Relaxed structures from a DFT study of the aqueous cleavage of the Si-Si bond of SiH3-SiH3 (a cluster model of silicon) by water; 3 further explicit waters

They can include metastable forms and fragments. Learned potentials proposed many of the starting structures.

The reactants' complex (14 H, 4 O and 2 Si atoms, singlet), relaxed in B3LYP-D4 in a continuum of water:
20
pbc="F F F"
Si 0.541 -0.058 -2.843
Si -0.514 1.479 -1.416
O -0.503 -2.105 0.517
O 0.524 1.105 2.473
O 1.856 -0.796 1.009
O -1.798 -0.361 2.208
H 1.491 -0.914 -2.086
H 1.3 0.663 -3.9
H -0.466 -0.932 -3.5
H -1.458 0.789 -0.502
H 0.492 2.21 -0.601
H -1.278 2.471 -2.219
H -1.049 -1.544 1.124
H -0.543 -2.998 0.891
H -1.024 0.244 2.329
H 0.488 1.939 1.98
H 1.059 -1.329 0.763
H 2.242 -0.518 0.165
H -2.438 0.153 1.694
H 1.078 0.503 1.915

The products' complex (14 H, 4 O and 2 Si atoms, singlet), relaxed in B3LYP-D4 in a continuum of water:
20
pbc="F F F"
Si 0.014 -1.02 2.547
Si 1.771 1.607 -0.072
O 0.272 -1.944 -1.217
O -2.269 0.874 -0.319
O -0.527 -0.754 1.01
O -1.377 -0.299 -2.653
H -0.387 -2.366 3.034
H -0.61 0.019 3.397
H 1.493 -0.914 2.625
H 0.712 1.636 -1.108
H 2.81 2.613 -0.411
H 1.192 1.936 1.252
H 1.2 -1.743 -1.413
H -0.255 -1.369 -1.83
H -1.987 1.797 -0.231
H -1.656 0.362 0.262
H -0.162 -1.26 0.225
H 2.396 0.263 -0.028
H -1.725 0.208 -1.878
H -0.904 0.355 -3.19

An intermediate (14 H, 4 O and 2 Si atoms, singlet), relaxed in B3LYP-D4 in a continuum of water:
20
pbc="F F F"
Si 0.63 -1.593 -1.997
Si 0.938 2.533 -1.109
O 1.072 -0.599 -0.741
O 0.081 -0.765 1.601
O -0.753 1.631 2.043
O -1.951 -2.334 1.269
H 1.725 -2.549 -2.294
H -0.585 -2.36 -1.619
H 0.346 -0.774 -3.201
H 2.161 3.433 -1.029
H 0.126 3.215 -0.004
H 0.245 3.195 -2.289
H 0.516 -0.723 0.666
H -0.425 2.188 1.306
H -0.379 2.029 2.846
H -0.255 0.18 1.81
H -1.907 -3.147 1.798
H -0.725 -1.383 1.514
H 1.063 0.457 -0.916
H -1.924 -2.635 0.345
